Relaxed surfaces of ZrTiMnVGe2 (Pmc21)

Miller indices refer to the conventional cell with roughly a = 3.7 Å, b = 7.9 Å, c = 6.7 Å. A slab's termination, or an adsorbate's site, needn't be the most stable one. Unless it was free, the lattice is the bulk crystal's, which may come from another functional.

A (102) slab (20 Ge, 10 Mn, 10 Ti, 10 V and 10 Zr atoms, net moment 4 μB), relaxed in r2SCAN with the first 18 atoms held:
60
Lattice="7.9735 0 0 0 9.8787 0 0 0 26.1384" pbc="T T F"
Ge 3.022 2.401 11.251
Ge 4.951 7.341 11.251
Ge 7.159 3.782 12.425
Ge 0.814 8.721 12.425
Ti 7.35 1.129 12.623
Ti 0.624 6.068 12.623
V 2.431 0.68 13.108
Mn 1.502 3.183 13.072
V 5.542 5.619 13.108
Mn 6.471 8.122 13.072
Zr 4.667 2.815 13.468
Zr 3.307 7.754 13.468
Ge 4.951 0.118 13.713
Ge 3.022 5.058 13.713
Ge 0.814 1.499 14.888
Ge 7.159 6.438 14.888
Ti 7.35 3.785 15.086
Ti 0.624 8.724 15.086
Ge 0.909 3.365 7.452
Ge 7.064 8.305 7.452
Ti 0.532 0.715 7.933
Ti 7.442 5.654 7.933
V 5.606 0.407 8.266
Mn 6.571 2.841 8.253
V 2.368 5.346 8.266
Mn 1.402 7.78 8.253
Ge 4.919 4.687 8.502
Ge 3.055 9.627 8.502
Zr 3.261 2.468 8.566
Zr 4.712 7.407 8.566
Ge 7.149 1.12 10.085
Ge 0.825 6.059 10.085
Ti 0.651 3.398 10.191
Ti 7.322 8.338 10.191
Mn 1.543 0.475 10.527
Mn 6.43 5.414 10.527
V 5.515 3 10.605
V 2.459 7.939 10.605
Zr 4.628 0.156 10.979
Zr 3.346 5.096 10.979
Mn 6.473 0.867 15.598
V 2.406 3.349 15.594
Mn 1.501 5.807 15.598
V 5.567 8.289 15.594
Zr 3.306 0.559 15.966
Zr 4.668 5.499 15.966
Ge 4.915 2.791 16.124
Ge 3.058 7.731 16.124
Ti 0.692 1.449 17.475
Ti 7.281 6.388 17.475
Ge 0.831 4.127 17.565
Ge 7.143 9.066 17.565
Mn 6.413 3.6 17.933
Mn 1.56 8.54 17.933
V 5.513 1.099 17.969
V 2.461 6.039 17.969
Zr 3.375 3.164 18.327
Zr 4.598 8.104 18.327
Ge 3.005 0.516 18.803
Ge 4.969 5.455 18.803

A (011) slab (8 Ge, 4 Mn, 4 Ti, 4 V and 4 Zr atoms, net moment 1.5 μB), relaxed in r2SCAN with the first 10 atoms held:
24
Lattice="3.6222 0 0 0 10.4251 0 0 0 24.0991" pbc="T T F"
Ge 0 6.572 9.943
V 1.811 4.853 10.413
Zr 0 2.379 10.944
Ti 1.811 7.974 11.311
Ge 0 9.981 11.462
Zr 0 5.582 12.637
Ge 1.811 3.458 12.667
Ti 1.811 0.666 13.076
Mn 0 8.777 13.629
Ge 1.811 7.096 13.993
Ge 1.811 9.467 7.383
Zr 0 1.096 7.634
Ti 1.811 6.916 8.116
Mn 0 4.532 8.426
Ge 1.811 2.769 8.796
Mn 0 8.904 9.082
V 1.811 0.302 9.804
Mn 0 2.769 14.192
V 1.811 4.651 14.99
Ge 0 0.432 15.104
V 1.811 9.148 15.591
Zr 0 6.667 15.988
Ti 1.811 2.013 16.093
Ge 0 3.858 16.583

A (121) slab (20 Ge, 10 Mn, 10 Ti, 10 V and 10 Zr atoms, net moment 4.6 μB), relaxed in r2SCAN with the first 19 atoms held:
60
Lattice="7.6306 0 0 3.4389 10.2095 0 0 0 26.3101" pbc="T T F"
Ge 3.218 2.122 11.112
V 8.094 8.028 11.298
Ge 9.612 10.065 11.34
Ge 7.101 3.824 12.52
Ge 4.145 6.326 12.48
Mn 5.713 8.27 12.482
Zr 9.145 5.705 12.801
Ti 4.073 0.4 12.961
Mn 6.949 1.403 13.114
V 1.699 2.612 13.09
Zr 4.469 3.647 13.197
Ti 10.468 8.64 13.427
Ge 1.498 0.131 13.602
V 6.374 6.037 13.788
Ge 7.893 8.073 13.83
Ge 5.381 1.833 15.01
Ge 2.426 4.335 14.97
Mn 3.993 6.279 14.972
Zr 7.425 3.714 15.291
Ge 4.067 0.134 7.371
Ge 2.947 7.832 7.435
Mn 5.69 1.947 7.614
Zr 4.967 9.632 7.862
Mn 2.672 5.39 8.117
V 5.139 6.619 8.179
Zr 7.942 7.665 8.211
Ti 7.548 4.338 8.3
Ti 2.923 2.329 8.54
Ge 4.896 4.123 8.474
Ge 7.975 1.762 8.666
V 9.759 9.944 8.791
Mn 4.009 0.092 9.942
Ge 5.893 8.343 9.993
Ge 8.834 5.867 10.076
Zr 3.253 7.711 10.307
Ti 5.826 2.371 10.447
Mn 8.644 3.381 10.554
V 3.43 4.59 10.578
Zr 6.179 5.646 10.695
Ti 1.103 0.431 10.903
Ti 5.813 8.664 15.491
V 7.639 0.653 15.627
Mn 8.582 9.619 15.69
Zr 2.755 1.658 15.754
Ti 8.76 6.659 15.891
Ge 3.216 8.375 16.029
V 4.659 4.035 16.28
Ge 6.152 6.1 16.26
Mn 2.322 4.395 17.478
Zr 5.71 1.79 17.728
Ge 8.306 2.394 17.662
Ti 4.01 6.605 17.824
Ge 7.137 10.095 17.831
Mn 6.899 7.653 18.046
V 9.394 8.87 18.007
Zr 4.48 9.874 18.04
Ti 7.061 4.731 18.217
V 3.029 2.267 18.606
Ge 9.078 6.45 18.637
Ge 4.606 4.205 18.873

A (111) slab (16 Ge, 8 Mn, 8 Ti, 8 V and 8 Zr atoms, net moment 3.4 μB), relaxed in r2SCAN with the first 18 atoms held:
48
Lattice="7.6306 0 0 1.7194 8.5873 0 0 0 26.6966" pbc="T T F"
Ge 4.145 6.059 11.242
Ti 2.837 8.548 11.477
Zr 1.514 5.558 11.729
Ge 7.101 3.676 12.006
Ge 7.893 8.123 12.028
V 6.374 6.162 12.577
Zr 4.469 3.704 12.704
V 1.699 2.681 12.903
Mn 6.949 1.531 13.276
Ti 4.073 0.528 13.42
Mn 3.993 6.737 13.641
Ge 1.498 0.456 14.112
Ge 2.426 4.875 14.202
Ti 8.748 7.365 14.437
Zr 7.425 4.374 14.689
Ge 5.381 2.493 14.966
Ge 6.173 6.94 14.988
V 4.655 4.978 15.538
Mn 5.707 0.627 7.929
Ti 7.538 2.898 7.935
Ge 4.917 2.977 8.166
Ge 5.857 7.322 8.155
Ti 3.023 1.101 8.721
Zr 3.322 6.711 8.813
Ge 0.417 0.573 8.945
Ge 1.218 4.946 8.911
V 8.058 7.325 9.636
Zr 6.184 4.928 9.702
V 3.349 3.839 9.952
Mn 1.018 2.708 10.274
Ti 5.86 1.689 10.494
Mn 5.721 7.942 10.649
Ge 3.242 1.652 11.216
Zr 2.737 2.532 15.724
V 7.625 1.496 15.896
Mn 5.167 0.36 16.303
Ti 4.101 7.941 16.405
Mn 2.344 5.554 16.572
Ge 9.169 7.793 17.141
Ge 8.274 3.795 17.309
Ti 7.048 6.203 17.267
Zr 5.705 3.172 17.578
Ge 4.567 5.705 17.995
Ge 3.618 1.468 18.22
V 2.924 3.889 18.35
Zr 0.96 1.347 18.451
V 5.842 0.342 18.654
Mn 5.338 7.768 19.033
